Relaxed surfaces of Ni3Te4 (R-3m)

Miller indices refer to the conventional cell with roughly a = 3.8 Å, c = 35.2 Å. A slab's termination, or an adsorbate's site, needn't be the most stable one. Unless it was free, the lattice is the bulk crystal's, which may come from another functional.

A (0001) slab (Ni3Te4), relaxed in r2SCAN+rVV10 with the first 3 atoms held:
7
Lattice="3.826 0 0 -1.913 3.3134 0 0 0 23.0191" pbc="T T F"
Ni 1.913 1.104 9.356
Te 0 0 10.505
Te 0 2.209 13.289
Te 0 0 7.129
Ni 0 2.209 8.296
Ni 1.913 1.104 14.584
Te 0 0 15.907
